Relaxed crystal structures

Pu6ZrO12 (R-3), relaxed in r2SCAN:
{"group": "R-3", "cell": {"a": 10.056, "c": 9.577}, "sites": [["Pu", "18f", 0.0492, 0.2565, 0.655], ["Zr", "3a", 0, 0, 0], ["O", "18f", 0.0368, 0.2265, 0.4031], ["O", "18f", 0.0403, 0.2008, 0.8919]]}

Ce6PuO12 (R-3), relaxed in r2SCAN:
{"group": "R-3", "cell": {"a": 10.327, "c": 9.587}, "sites": [["Ce", "18f", 0.047, 0.2549, 0.6536], ["Pu", "3a", 0, 0, 0], ["O", "18f", 0.0352, 0.2209, 0.3981], ["O", "18f", 0.0386, 0.2109, 0.8948]]}

Ac6PuO12 (R-3), relaxed in r2SCAN:
{"group": "R-3", "cell": {"a": 10.785, "c": 10.315}, "sites": [["Ac", "18f", 0.0462, 0.2537, 0.6489], ["Pu", "3a", 0, 0, 0], ["O", "18f", 0.0381, 0.2275, 0.4048], ["O", "18f", 0.0411, 0.1834, 0.8956]]}

UPu6O12 (R-3), relaxed in r2SCAN:
{"group": "R-3", "cell": {"a": 10.202, "c": 9.634}, "sites": [["U", "3a", 0, 0, 0], ["Pu", "18f", 0.0456, 0.2538, 0.6509], ["O", "18f", 0.0348, 0.2251, 0.4019], ["O", "18f", 0.0396, 0.2031, 0.891]]}
